Relaxed surfaces of PtPdS2 (Pmmm)

Miller indices refer to the conventional cell with roughly a = 3.5 Å, b = 3.5 Å, c = 6.1 Å. A slab's termination, or an adsorbate's site, needn't be the most stable one. Unless it was free, the lattice is the bulk crystal's, which may come from another functional.

A (101) slab (5 Pd, 5 Pt and 10 S atoms), relaxed in r2SCAN:
20
Lattice="3.4964 0 0 0 7.0683 0 0 0 27.9433" pbc="T T F"
S 0 3.878 7.248
Pd 0 1.763 7.994
Pt 1.748 5.147 8.088
S 0 6.558 8.664
S 0 2.288 10.191
Pt 1.748 3.652 10.842
Pd 0 0.072 10.924
S 0 4.943 11.672
S 0 0.558 13.223
Pt 1.748 1.876 13.972
Pd 0 5.41 13.972
S 0 3.194 14.72
S 0 5.877 16.271
Pd 0 3.68 17.02
Pt 1.748 0.1 17.102
S 0 1.464 17.752
S 0 4.262 19.279
Pd 0 1.99 19.949
Pt 1.748 5.674 19.856
S 0 6.942 20.696

A (100) slab (8 Pd, 8 Pt and 16 S atoms), relaxed in r2SCAN:
32
Lattice="3.4964 0 0 0 12.2845 0 0 0 28.2705" pbc="T T F"
S 0 4.626 7.298
S 0 7.658 7.298
Pt 1.748 6.142 7.509
Pd 0 3.109 8.952
Pd 0 9.176 8.952
Pt 1.748 6.142 10.43
S 0 4.638 10.615
S 0 7.646 10.615
S 0 1.504 10.675
S 0 10.78 10.675
Pt 1.748 0 10.797
Pd 0 3.089 12.379
Pd 0 9.195 12.379
Pt 1.748 0 14.024
S 0 1.521 14.098
S 0 10.763 14.098
S 0 4.621 14.173
Pt 1.748 6.142 14.247
S 0 7.664 14.173
Pd 0 3.053 15.892
Pd 0 9.232 15.892
Pt 1.748 6.142 17.474
S 0 4.638 17.595
S 0 7.647 17.595
S 0 1.504 17.656
S 0 10.781 17.656
Pt 1.748 0 17.84
Pd 0 3.034 19.318
Pd 0 9.251 19.318
Pt 1.748 0 20.762
S 0 1.516 20.972
S 0 10.768 20.972

A (102) slab (14 Pd, 14 Pt and 28 S atoms), relaxed in r2SCAN with the first 24 atoms held:
56
Lattice="6.9928 0 0 0 9.3092 0 0 0 29.2909" pbc="T T F"
S 0 0.421 11.777
S 3.496 0.421 11.777
S 0 5.057 11.755
S 3.496 5.057 11.755
Pd 0 7.393 11.766
Pd 3.496 7.393 11.766
Pt 1.748 1.424 12.92
Pt 5.245 1.424 12.92
S 0 2.428 14.063
S 3.496 2.428 14.063
Pd 0 4.765 14.074
Pd 3.496 4.765 14.074
S 0 7.101 14.084
S 3.496 7.101 14.084
Pt 1.748 8.105 15.228
Pt 5.245 8.105 15.228
Pd 0 2.137 16.382
Pd 3.496 2.137 16.382
S 0 4.473 16.392
S 3.496 4.473 16.392
S 0 9.109 16.371
S 3.496 9.109 16.371
Pt 1.748 5.477 17.535
Pt 5.245 5.477 17.535
S 4.189 0.949 7.154
S 6.3 0.949 7.154
S 0.003 5.524 7.241
S 3.494 5.524 7.241
Pd 3.762 3.276 7.301
Pd 6.727 3.276 7.301
Pt 1.748 6.508 8.413
Pt 5.245 6.489 8.429
S 3.515 7.629 9.448
S 6.974 7.629 9.448
Pd 3.672 0.685 9.458
Pd 6.817 0.685 9.458
S 3.513 3.002 9.523
S 6.976 3.002 9.523
Pt 1.748 4.063 10.58
Pt 5.245 4.088 10.584
S 0 1.826 18.693
S 3.497 1.826 18.693
S 0 6.493 18.692
S 3.496 6.493 18.692
Pd 0 8.825 18.681
Pd 3.497 8.825 18.681
Pt 1.748 2.749 19.887
Pt 5.245 2.75 19.887
Pt 1.748 9.275 20.769
Pt 5.245 9.273 20.771
Pd 0 6.013 20.933
Pd 3.496 6.013 20.933
S 0 3.728 21.076
S 3.496 3.728 21.076
S 0.001 8.216 21.661
S 3.495 8.216 21.661
